Relaxed structures: Pca21 CoAsS(010) on I41/a SrWO4(001)

1 cell of CoAsS(010) on 1 of SrWO4(001), with [001] along [100]; the film is strained by −2.4% and −2.5% in the plane and +0.9% along its normal. The learned potential PET-MAD placed the film on the substrate, for up to three pairs of terminations. DFT then relaxed up to 6 Å on each side of the interface, with the rest of the substrate held and the rest of the film rigid, and the same atoms of each slab alone.

The interface (16 As, 16 Co, 28 O, 16 S, 7 Sr and 7 W atoms), relaxed in r2SCAN+rVV10:
90
Lattice="5.4062 0 0 0 5.4062 0 0 0 56" pbc="T T F"
O 4.549 1.18 6.977
O 0.85 4.234 6.975
Sr 2.697 2.704 7.927
W 5.401 0.002 7.976
O 1.288 0.875 8.895
O 4.111 4.533 8.893
O 4.134 1.89 9.882
O 1.267 3.517 9.883
W 5.404 2.703 10.844
Sr 2.701 0 10.856
O 0.777 1.449 11.843
O 4.627 3.958 11.844
O 3.48 1.431 12.843
O 1.926 3.975 12.843
Sr 0 0 13.831
W 2.703 2.703 13.831
O 1.431 1.926 14.82
O 3.975 3.48 14.82
O 3.975 0.777 15.804
O 1.431 4.629 15.804
W 2.703 0 16.792
Sr 0 2.703 16.792
O 1.926 1.272 17.781
O 3.48 4.134 17.781
O 4.629 1.272 18.764
O 0.777 4.134 18.764
W 0 0 19.753
Sr 2.703 2.703 19.753
O 1.272 0.777 20.741
O 4.134 4.629 20.741
O 4.137 1.922 21.722
O 1.271 3.482 21.724
Sr 2.699 0 22.733
W 5.404 2.705 22.705
O 0.786 1.443 23.691
O 4.637 3.989 23.678
O 3.498 1.466 24.692
O 1.936 3.972 24.758
Sr 5.389 0.015 25.598
W 2.715 2.691 25.745
O 1.478 1.843 26.72
O 3.992 3.443 26.736
S 3.832 0.605 28.107
S 1.144 4.593 28.127
Co 1.824 1.218 28.737
Co 4.519 3.989 28.736
As 5.15 1.889 29.397
As 2.454 3.308 29.433
As 2.435 0.607 30.865
As 5.141 4.595 30.861
Co 4.501 1.284 31.588
Co 1.799 3.917 31.596
S 1.144 1.885 32.222
S 3.85 3.318 32.222
S 1.148 4.586 33.65
S 3.848 0.617 33.651
Co 1.798 1.215 34.28
Co 4.499 3.992 34.279
As 5.134 1.895 35.016
As 2.432 3.307 35.016
As 2.433 0.604 36.453
As 5.135 4.601 36.453
Co 4.498 1.291 37.189
Co 1.801 3.917 37.188
S 1.146 1.884 37.815
S 3.85 3.319 37.817
S 3.848 0.617 39.253
S 1.148 4.586 39.252
Co 1.798 1.215 39.882
Co 4.499 3.992 39.88
As 5.134 1.895 40.617
As 2.432 3.307 40.617
As 2.433 0.604 42.054
As 5.135 4.601 42.054
Co 4.498 1.291 42.79
Co 1.801 3.917 42.79
S 1.146 1.884 43.417
S 3.85 3.319 43.419
S 3.845 0.612 44.852
S 1.143 4.594 44.852
Co 1.807 1.205 45.459
Co 4.511 4.003 45.461
As 5.158 1.907 46.189
As 2.455 3.3 46.191
As 2.462 0.607 47.719
As 5.168 4.607 47.722
Co 4.548 1.353 48.265
Co 1.848 3.86 48.264
S 1.108 1.914 48.996
S 3.813 3.299 48.998

The strained slab of Pca21 CoAsS(010) alone (16 As, 16 Co and 16 S atoms), relaxed in r2SCAN+rVV10:
48
Lattice="5.4062 0 0 0 5.4062 0 0 0 34.56" pbc="T T F"
S 3.76 0.599 6.795
S 1.058 4.599 6.795
Co 1.808 1.162 7.544
Co 4.511 4.036 7.543
As 5.118 1.88 8.107
As 2.415 3.318 8.106
As 2.437 0.6 9.623
As 5.14 4.598 9.623
Co 4.49 1.288 10.335
Co 1.787 3.909 10.333
S 1.133 1.884 10.966
S 3.835 3.314 10.966
S 3.834 0.613 12.399
S 1.134 4.582 12.398
Co 1.785 1.21 13.028
Co 4.485 3.988 13.027
As 5.12 1.891 13.764
As 2.418 3.303 13.764
As 2.42 0.6 15.201
As 5.121 4.597 15.201
Co 4.485 1.286 15.937
Co 1.787 3.913 15.936
S 1.133 1.88 16.564
S 3.837 3.315 16.565
S 3.834 0.613 18.001
S 1.134 4.582 18
Co 1.785 1.21 18.63
Co 4.485 3.988 18.628
As 5.12 1.891 19.366
As 2.418 3.303 19.366
As 2.42 0.6 20.802
As 5.121 4.597 20.802
Co 4.485 1.286 21.539
Co 1.787 3.913 21.538
S 1.133 1.88 22.165
S 3.837 3.315 22.167
S 3.832 0.608 23.6
S 1.129 4.589 23.6
Co 1.794 1.201 24.207
Co 4.498 3.998 24.209
As 5.145 1.902 24.938
As 2.441 3.296 24.939
As 2.448 0.603 26.467
As 5.155 4.603 26.47
Co 4.535 1.349 27.013
Co 1.834 3.856 27.013
S 1.095 1.909 27.744
S 3.799 3.295 27.746
